Relaxed structures: P-4m2 AlInP2(100) [zincblende (110)] on I-42d CuInS2(110)

2 cells of AlInP2(100) on 1 of CuInS2(110), with [011] along [1-11]; the film is strained by −2.4% and −2.8% in the plane and +2.0% along its normal. The learned potential PET-MAD placed the film on the substrate, for up to three pairs of terminations. DFT then relaxed up to 6 Å on each side of the interface, with the rest of the substrate held and the rest of the film rigid, and the same atoms of each slab alone.

The interface (10 Al, 12 Cu, 22 In, 20 P and 24 S atoms), relaxed in r2SCAN+rVV10:
88
Lattice="6.7768 0 0 -2.3177 6.3681 0 0 0 56" pbc="T T F"
S 1.046 3.769 7.017
S 5.702 0.843 7.141
In 1.35 5.997 7.749
Cu -0.854 2.984 7.817
Cu 2.058 3.312 8.999
S 4.342 3.916 9.086
In 0.067 0.03 9.166
S 2.329 0.976 9.306
S 1.138 4.064 10.991
In 5.593 3.179 11.101
Cu 1.089 6.367 11.101
S 5.591 0.704 11.226
S 2.187 0.704 12.937
Cu 0 0 13.05
In 2.23 3.184 13.05
S 4.546 4.072 13.163
S 5.705 0.888 14.881
In 3.388 0 14.994
Cu -1.159 3.184 14.994
S 1.028 3.888 15.107
S 4.416 3.888 16.824
In 0 0 16.937
Cu 2.23 3.184 16.937
S 2.316 0.888 17.05
S 1.157 4.072 18.768
Cu 3.388 0 18.881
In -1.159 3.184 18.881
S 5.575 0.704 18.994
S 2.187 0.704 20.712
Cu 0 0 20.824
In 2.23 3.184 20.824
S 4.546 4.072 20.937
S 5.705 0.888 22.655
In 3.388 0 22.768
Cu -1.159 3.184 22.768
S 1.028 3.888 22.881
S 4.42 3.888 24.606
In 0.014 0.004 24.697
Cu 2.24 3.166 24.694
S 2.331 0.881 24.84
S 1.166 4.091 26.5
In -1.129 3.17 26.635
Cu 3.384 0.015 26.713
S 5.586 0.703 26.741
S 2.217 0.738 28.564
In 2.122 3.215 28.616
Cu -0.014 0.141 28.661
S 4.484 4.159 28.664
P 5.51 0.946 30.335
Al 3.318 0.185 30.515
P 0.873 4.192 30.529
Al 5.493 3.248 30.585
In 6.596 0.198 32.462
P 2.248 0.837 32.53
In 2.099 3.326 32.569
P 4.483 4.061 32.552
Al 3.252 0.165 34.573
P 5.442 0.996 34.562
Al 5.476 3.337 34.581
P 0.882 4.189 34.582
In 6.632 0.163 36.619
P 2.257 0.857 36.616
In 2.085 3.347 36.619
P 4.487 4.041 36.616
Al 3.244 0.155 38.654
P 5.422 1.001 38.658
Al 5.474 3.34 38.654
P 0.875 4.185 38.658
In 6.632 0.163 40.697
P 2.257 0.857 40.694
In 2.085 3.347 40.697
P 4.487 4.041 40.694
Al 3.244 0.155 42.733
P 5.422 1.001 42.736
Al 5.474 3.34 42.733
P 0.875 4.185 42.736
In 6.644 0.15 44.738
In 2.097 3.334 44.738
P 2.274 0.839 44.785
P 4.503 4.023 44.785
P 5.444 0.994 46.801
P 0.897 4.178 46.801
Al 3.259 0.152 46.869
Al 5.488 3.336 46.869
In 2.425 3.108 48.425
In -2.122 6.292 48.425
P 2.433 0.732 49.013
P 4.662 3.916 49.013

The strained slab of P-4m2 AlInP2(100) [zincblende (110)] alone (10 Al, 10 In and 20 P atoms), relaxed in r2SCAN+rVV10:
40
Lattice="6.7768 0 0 -2.3177 6.3681 0 0 0 32" pbc="T T F"
P 5.535 0.934 6.607
P 0.988 4.118 6.607
Al -0.982 3.125 7.316
Al 1.248 6.309 7.315
In 6.617 0.18 8.796
In 2.07 3.364 8.795
P 2.24 0.873 8.986
P 4.469 4.056 8.986
P 5.458 0.991 10.927
P 0.911 4.175 10.927
Al 3.27 0.151 10.991
Al 5.499 3.335 10.991
In 6.632 0.165 12.999
P 2.257 0.86 12.996
In 2.085 3.349 12.999
P 4.487 4.043 12.996
Al 3.244 0.158 15.035
P 5.422 1.004 15.038
Al 5.474 3.342 15.035
P 0.875 4.188 15.038
In 6.632 0.165 17.077
P 2.257 0.86 17.074
In 2.085 3.349 17.077
P 4.487 4.043 17.074
Al 3.244 0.158 19.113
P 5.422 1.004 19.116
Al 5.474 3.342 19.113
P 0.875 4.188 19.116
In 6.644 0.153 21.119
In 2.097 3.337 21.119
P 2.274 0.841 21.165
P 4.503 4.025 21.165
Al 3.259 0.155 23.249
P 5.445 0.996 23.181
Al 5.488 3.339 23.249
P 0.897 4.18 23.181
In 2.425 3.11 24.806
In -2.122 6.294 24.806
P 2.433 0.734 25.393
P 4.662 3.918 25.393

The interface (10 Al, 12 Cu, 22 In, 20 P and 24 S atoms), relaxed in r2SCAN+rVV10:
88
Lattice="6.7768 0 0 -2.3177 6.3681 0 0 0 56" pbc="T T F"
S 1.046 3.769 6.887
S 5.702 0.843 7.011
In 1.35 5.997 7.62
Cu -0.854 2.984 7.688
Cu 2.058 3.312 8.869
In 0.067 0.03 9.037
S 4.342 3.916 8.956
S 2.329 0.976 9.177
S 1.138 4.064 10.862
In 5.593 3.179 10.971
Cu 1.089 6.367 10.971
S 5.591 0.704 11.096
S 2.187 0.704 12.808
Cu 0 0 12.921
In 2.23 3.184 12.921
S 4.546 4.072 13.034
S 5.705 0.888 14.752
In 3.388 0 14.864
Cu -1.159 3.184 14.864
S 1.028 3.888 14.977
S 4.416 3.888 16.695
In 0 0 16.808
Cu 2.23 3.184 16.808
S 2.316 0.888 16.921
S 1.157 4.072 18.639
Cu 3.388 0 18.751
In -1.159 3.184 18.751
S 5.575 0.704 18.864
S 2.187 0.704 20.582
Cu 0 0 20.695
In 2.23 3.184 20.695
S 4.546 4.072 20.808
S 5.705 0.888 22.526
In 3.388 0 22.638
Cu -1.159 3.184 22.638
S 1.028 3.888 22.751
S 4.405 3.897 24.452
In 0.008 0.011 24.582
Cu 2.221 3.188 24.59
S 2.323 0.897 24.691
S 1.157 4.099 26.411
Cu 3.403 0.026 26.527
In -1.137 3.172 26.465
S 5.589 0.712 26.644
S 2.202 0.75 28.33
S 4.468 4.166 28.446
In 2.129 3.208 28.519
Cu 0.001 0.133 28.561
P 5.726 0.778 30.43
In 3.323 0.195 30.509
In 5.498 3.222 30.598
P 1.064 4.067 30.615
Al 6.6 0.184 32.52
P 2.031 0.996 32.52
P 4.259 4.2 32.542
Al 2.092 3.328 32.606
In 3.234 0.173 34.575
P 5.639 0.851 34.59
In 5.46 3.342 34.586
P 1.079 4.047 34.612
Al 6.634 0.155 36.629
P 2.035 1 36.632
Al 2.087 3.339 36.629
P 4.264 4.184 36.632
In 3.245 0.162 38.671
P 5.647 0.856 38.668
In 5.475 3.346 38.671
P 1.1 4.04 38.668
Al 6.634 0.155 40.707
P 2.035 1 40.71
Al 2.087 3.339 40.707
P 4.264 4.184 40.71
In 3.245 0.162 42.749
P 5.647 0.856 42.746
In 5.475 3.346 42.749
P 1.1 4.04 42.746
Al 6.659 0.15 44.752
P 2.071 0.99 44.821
Al 2.112 3.334 44.752
P 4.301 4.174 44.821
P 5.628 0.873 46.759
P 1.081 4.057 46.759
In 3.231 0.179 46.953
In 5.46 3.363 46.953
Al 2.408 3.13 48.432
Al -2.14 6.314 48.432
P 2.146 0.941 49.141
P 4.375 4.125 49.141

The strained slab of P-4m2 AlInP2(100) [zincblende (110)] alone (10 Al, 10 In and 20 P atoms), relaxed in r2SCAN+rVV10:
40
Lattice="6.7768 0 0 -2.3177 6.3681 0 0 0 32" pbc="T T F"
P 5.813 0.732 6.595
P 1.266 3.917 6.595
In -0.982 3.118 7.17
In 1.247 6.302 7.17
Al 6.627 0.163 8.742
Al 2.08 3.347 8.742
P 2.043 1 8.812
P 4.272 4.184 8.812
P 5.657 0.844 10.829
P 1.11 4.028 10.829
In 3.252 0.155 10.868
In 5.481 3.339 10.868
Al 6.63 0.16 12.882
P 2.031 1.006 12.885
Al 2.083 3.344 12.882
P 4.261 4.19 12.885
In 3.241 0.168 14.924
P 5.643 0.862 14.921
In 5.471 3.352 14.924
P 1.096 4.046 14.921
Al 6.63 0.16 16.96
P 2.031 1.006 16.963
Al 2.083 3.344 16.96
P 4.261 4.19 16.963
In 3.241 0.168 19.002
P 5.643 0.862 18.999
In 5.471 3.352 19.002
P 1.096 4.046 18.999
Al 6.655 0.156 21.005
Al 2.108 3.34 21.005
P 2.067 0.996 21.074
P 4.297 4.18 21.074
P 5.625 0.879 23.012
P 1.077 4.063 23.012
In 3.227 0.184 23.206
In 5.457 3.368 23.206
Al 2.404 3.136 24.685
Al -2.144 6.32 24.685
P 2.142 0.946 25.394
P 4.371 4.13 25.394
